Relaxed structures from a DFT study of interstitial H in amorphous In-Ga-Zn oxide (In:Ga:Zn = 1:1:4)

They can include metastable forms and reference structures, such as a clean host or a free molecule. Learned potentials proposed many of the starting structures, and made any amorphous part.

A periodic cell (Ga12HIn12O84Zn48, charge -1), relaxed in HSE06:
157
Lattice="12.5053 0 0 0 12.5053 0 0 0 12.5053" pbc="T T T"
O 1.212 1.851 0.234
O 0.462 7.672 0.182
Zn 11.106 7.215 0.444
In 7.8 5.535 0.547
Zn 3.528 8.521 0.538
Ga 3.668 5.195 0.565
O 9.924 5.636 0.602
O 5.378 11.096 0.556
O 5.453 8.089 0.717
Zn 6.666 9.68 0.849
O 10.512 12.191 0.752
O 1.781 5.2 0.94
O 6.014 2.834 1.119
Ga 7.437 1.705 1.232
Zn 0.845 9.298 1.244
O 0.525 11.163 1.181
In 10.799 1.786 1.266
Zn 1.189 3.44 1.386
Zn 1.408 0.365 1.556
O 8.943 2.631 1.726
O 3.234 0.731 2.009
O 2.353 8.347 2.047
O 11.787 3.517 2.119
Zn 1.143 6.663 2.058
In 4.985 12.225 2.161
O 4.305 5.267 2.338
Zn 10.67 5.067 2.373
O 7.124 5.924 2.432
O 11.652 6.769 2.418
Zn 5.532 7.069 2.416
Zn 5.927 4.168 2.502
O 7.128 9.267 2.637
O 6.913 0.584 2.667
O 12.283 0.882 2.686
In 11.411 11.463 2.695
O 12.062 9.471 3.137
O 1.891 3.182 3.326
O 9.514 11.171 3.502
Zn 8.782 3.215 3.637
Ga 11.154 7.937 3.715
Zn 2.908 1.541 3.777
Zn 3.03 4.756 3.816
Ga 8.458 9.709 3.792
Zn 2.908 8.091 3.877
O 4.885 11.265 3.94
Zn 8.595 0.281 3.987
In 12.397 2.747 3.959
O 6.876 3.378 3.987
O 9.54 4.985 3.956
O 1.823 6.353 3.998
O 4.851 7.888 4.049
O 9.914 1.717 4.132
Zn 8.161 6.354 4.068
O 9.349 8.084 4.069
Zn 5.792 9.598 4.112
Zn 6.186 1.557 4.293
O 4.455 2.127 4.737
Zn 0.57 9.73 4.881
O 2.292 0.141 5.027
O 12.149 4.537 5.149
O 2.449 9.486 5.13
O 7.372 10.098 5.23
O 12.03 7.607 5.314
Zn 3.509 11.146 5.262
O 12.09 11.375 5.266
Zn 5.839 4.142 5.45
Ga 0.619 6.085 5.402
O 4.104 5.095 5.469
O 6.776 5.967 5.487
O 7.433 0.734 5.576
Zn 4.945 6.903 5.746
O 12.329 1.815 5.802
Zn 10.282 4.803 5.817
H 9.698 8.643 5.772
Ga 0.737 0.181 5.955
Zn 10.359 1.608 6.008
Zn 4.099 2.009 6.585
O 9.919 9.16 6.575
In 6.706 11.566 6.582
Zn 10.743 11.082 6.674
O 9.453 3.213 6.76
O 9.395 6.242 6.834
O 4.816 10.7 6.844
O 5.929 2.998 7.038
Zn 2.992 4.734 7.028
O 1.606 6.159 6.994
O 2.222 2.969 7.051
Ga 7.598 6.153 7.123
O 9.851 0.173 7.187
Zn 0.242 3.256 7.227
Zn 12.071 8.671 7.191
O 4.175 7.838 7.329
In 2.193 8.689 7.279
In 7.775 1.985 7.423
O 7.099 7.875 7.48
O 0.992 0.077 7.739
Ga 8.549 8.922 7.808
O 11.914 4.906 7.891
O 3.923 0.871 8.112
O 7.431 10.313 8.123
O 11.511 10.315 8.317
O 6.737 0.401 8.361
Zn 2.084 1.493 8.396
Zn 10.433 6.251 8.435
In 5.575 9.115 8.378
Zn 3.844 11.489 8.378
Zn 10.265 3.58 8.646
O 7.082 5.183 8.551
Zn 5.596 3.984 8.712
Ga 0.698 6.12 8.728
O 11.737 2.29 8.819
O 3.868 4.875 8.832
O 11.857 7.487 8.795
O 2.431 10.288 8.757
Zn 3.817 6.792 9.114
Zn 0.601 11.265 9.088
In 10.421 0.548 9.178
O 8.932 2.134 9.223
O 2.026 7.508 9.392
O 9.218 8.431 9.445
Zn 5.215 1.038 9.579
Zn 7.417 11.523 9.655
O 5.364 10.827 9.813
O 9.898 5.108 9.878
O 5.247 7.756 9.975
In 11.195 9.085 10.032
O 2.052 2.289 10.121
O 5.994 2.716 10.148
Zn 2.709 4.113 10.214
Zn 8.001 5.454 10.155
O 9.255 11.69 10.198
O 1.049 5.144 10.287
O 12.12 0.128 10.442
Zn 2.055 9.216 10.398
In 0.121 2.148 10.771
Zn 7.875 2.233 10.802
O 0.303 10.066 10.814
O 4.146 0.419 11.145
Ga 8.58 8.556 11.22
Ga 4.483 11.145 11.446
O 7.579 7.015 11.479
O 8.063 4.066 11.61
Zn 10.108 4.295 11.645
Zn 1.502 6.441 11.633
Ga 5.503 7.085 11.633
O 3.172 9.903 11.783
Zn 2.998 1.735 11.884
O 10.996 2.658 11.885
Zn 5.586 3.465 11.854
O 10.293 8.569 11.878
O 7.828 10.062 11.885
O 3.6 3.672 11.971
O 3.475 6.742 11.996
Zn 12.076 11.515 12.005
Zn 8.934 11.769 12.111
O 7.77 0.861 12.163
O 5.686 5.394 12.389

A periodic cell (Ga12In12O84Zn48), relaxed in r2SCAN:
156
Lattice="12.5053 0 0 0 12.5053 0 0 0 12.5053" pbc="T T T"
O 0.48 7.702 0.228
O 1.206 1.889 0.266
Zn 11.118 7.246 0.445
O 5.361 11.012 0.521
Ga 3.687 5.192 0.607
In 7.831 5.504 0.591
O 9.966 5.644 0.627
Zn 3.543 8.52 0.587
O 10.509 12.169 0.74
O 5.466 8.077 0.78
Zn 6.725 9.667 0.874
O 1.785 5.227 0.985
O 6.001 2.765 1.126
Ga 7.418 1.614 1.236
Zn 0.89 9.338 1.233
O 0.522 11.184 1.177
In 10.791 1.782 1.267
Zn 1.203 3.462 1.42
Zn 1.385 0.378 1.576
O 8.909 2.581 1.726
O 3.224 0.793 1.943
O 11.785 3.528 2.118
Zn 1.152 6.7 2.111
O 2.365 8.392 2.122
In 4.923 12.17 2.115
Zn 10.696 5.091 2.412
O 4.312 5.247 2.382
Zn 5.921 4.12 2.502
O 7.104 5.875 2.464
O 11.69 6.774 2.484
Zn 5.535 7.052 2.474
O 6.866 0.499 2.684
O 12.266 0.893 2.701
O 7.141 9.291 2.677
In 11.358 11.475 2.696
O 12.043 9.485 3.116
O 1.904 3.187 3.354
Zn 8.765 3.174 3.626
O 9.496 11.129 3.58
Ga 11.118 7.973 3.734
Zn 2.891 1.509 3.764
O 4.586 11.062 3.788
Zn 3.052 4.742 3.86
O 9.31 7.979 3.882
Zn 2.911 8.091 3.95
Ga 8.466 9.638 3.932
Zn 8.562 0.222 4.045
In 12.397 2.77 3.969
O 6.861 3.329 3.994
O 9.542 4.924 3.967
O 1.847 6.358 4.023
Zn 8.186 6.328 4.051
O 4.832 7.863 4.105
Zn 5.756 9.601 4.064
O 9.877 1.674 4.158
Zn 6.156 1.521 4.272
O 4.425 2.051 4.761
Zn 0.528 9.811 4.789
O 2.219 0.07 4.957
O 12.143 4.605 5.142
O 7.252 10.107 5.249
O 12.12 7.753 5.347
Zn 3.432 11.111 5.306
O 12.059 11.397 5.271
Ga 0.624 6.126 5.399
O 2.267 9.34 5.388
Zn 5.876 4.119 5.471
O 4.142 5.092 5.496
O 6.851 5.91 5.502
O 7.386 0.71 5.608
O 12.328 1.858 5.832
Zn 10.275 4.801 5.818
Zn 5.077 6.879 5.777
Ga 0.706 0.196 5.96
Zn 10.358 1.625 6.014
O 9.774 9.346 6.4
Zn 4.123 2.001 6.617
Zn 10.618 11.096 6.628
In 6.593 11.558 6.615
O 9.472 3.235 6.806
O 4.702 10.681 6.793
O 9.482 6.27 6.866
Zn 3.025 4.789 7.045
O 1.658 6.388 6.959
Zn 11.415 8.492 7.026
O 2.247 3.03 7.074
O 5.932 2.967 7.058
Ga 7.669 6.148 7.144
O 9.854 0.228 7.245
Zn 0.269 3.266 7.274
In 2.384 8.491 7.34
In 7.793 1.957 7.44
O 4.319 7.723 7.395
O 7.089 7.856 7.452
Ga 8.524 8.966 7.64
O 1.008 0.137 7.745
O 12.036 4.972 7.874
O 3.927 0.835 8.125
O 11.672 10.22 8.104
O 7.374 10.312 8.164
Zn 3.72 11.441 8.345
O 6.754 0.375 8.438
Zn 2.113 1.535 8.424
O 7.145 5.13 8.548
Zn 10.482 6.223 8.501
In 5.609 9.081 8.472
O 2.284 10.176 8.595
Zn 10.223 3.57 8.683
Zn 5.625 3.958 8.732
O 11.891 7.543 8.709
Ga 0.727 6.167 8.753
O 11.772 2.379 8.854
O 3.887 4.858 8.855
Zn 0.588 11.269 9.025
In 10.543 0.608 9.205
O 8.946 2.085 9.269
Zn 3.894 6.73 9.256
O 2.087 7.536 9.314
O 9.193 8.456 9.34
Zn 7.772 11.628 9.509
Zn 5.201 0.969 9.63
O 5.06 10.745 9.724
O 9.927 5.089 9.907
In 11.132 9.198 9.923
O 5.307 7.717 10.053
O 2.114 2.3 10.155
O 5.991 2.68 10.165
Zn 8.007 5.44 10.179
O 9.525 11.558 10.203
Zn 2.743 4.118 10.262
O 1.096 5.198 10.318
O 12.232 0.164 10.441
Zn 2.001 9.214 10.387
In 0.179 2.203 10.82
Zn 7.873 2.225 10.842
O 0.276 10.094 10.756
O 4.142 0.396 11.2
Ga 8.589 8.53 11.151
Ga 4.414 11.091 11.438
O 7.609 6.984 11.496
O 8.091 4.049 11.623
Zn 10.135 4.293 11.687
Zn 1.489 6.405 11.749
Ga 5.55 7.063 11.714
O 10.314 8.528 11.786
O 3.07 9.869 11.815
O 7.828 10.04 11.84
O 10.967 2.622 11.862
Zn 5.583 3.43 11.871
Zn 3.03 1.717 11.985
O 3.598 3.666 12.021
O 3.483 6.737 12.019
Zn 12.095 11.527 11.988
O 7.791 0.792 12.147
Zn 8.95 11.696 12.11
O 5.701 5.354 12.435
